Relaxed structures: Cu9Al4 with Au on 4 of 36 Cu sites

The cell and atoms relaxed within their starting symmetry. The learned potential PET-MAD chose the sites of any additives.

The crystal (Al16Au4Cu32), relaxed in r2SCAN:
{"group": "Cm", "cell": {"a": 12.405, "b": 12.285, "c": 8.743, "beta": 90.57}, "sites": [["Al", "2a", 0.1065, 0, 0.8949], ["Al", "2a", 0.2085, 0, 0.4497], ["Al", "2a", 0.3069, 0.5, 0.4697], ["Al", "2a", 0.3734, 0.5, 0.8884], ["Al", "4b", 0.1347, 0.3291, 0.8134], ["Al", "4b", 0.1702, 0.3601, 0.186], ["Al", "4b", 0.3271, 0.1374, 0.1944], ["Al", "4b", 0.3736, 0.1732, 0.7975], ["Al", "4b", 0.4945, 0.3073, 0.5383], ["Al", "4b", 0.4951, 0.3747, 0.1252], ["Au", "2a", 0.0016, 0, 0.3667], ["Au", "2a", 0.3145, 0, 0.9623], ["Au", "4b", 0.1738, 0.138, 0.6853], ["Cu", "2a", 0.0065, 0.5, 0.848], ["Cu", "2a", 0.007, 0.5, 0.1424], ["Cu", "2a", 0.1107, 0.5, 0.3878], ["Cu", "2a", 0.1654, 0, 0.1694], ["Cu", "2a", 0.1757, 0.5, 0.6757], ["Cu", "2a", 0.1828, 0.5, 0.9702], ["Cu", "2a", 0.3241, 0.5, 0.1703], ["Cu", "2a", 0.3417, 0, 0.659], ["Cu", "2a", 0.4059, 0, 0.3872], ["Cu", "2a", 0.4857, 0.5, 0.6599], ["Cu", "4b", 0.0015, 0.3229, 0.3224], ["Cu", "4b", 0.0081, 0.3951, 0.5969], ["Cu", "4b", 0.1448, 0.1756, 0.317], ["Cu", "4b", 0.1708, 0.1817, 0.0112], ["Cu", "4b", 0.1819, 0.3251, 0.4949], ["Cu", "4b", 0.3196, 0.3186, 0.9997], ["Cu", "4b", 0.3235, 0.3584, 0.6893], ["Cu", "4b", 0.3293, 0.1775, 0.4943], ["Cu", "4b", 0.352, 0.3255, 0.3136], ["Cu", "4b", 0.4944, 0.3319, 0.8388], ["Cu", "4b", 0.4969, 0.1826, 0.0311]]}
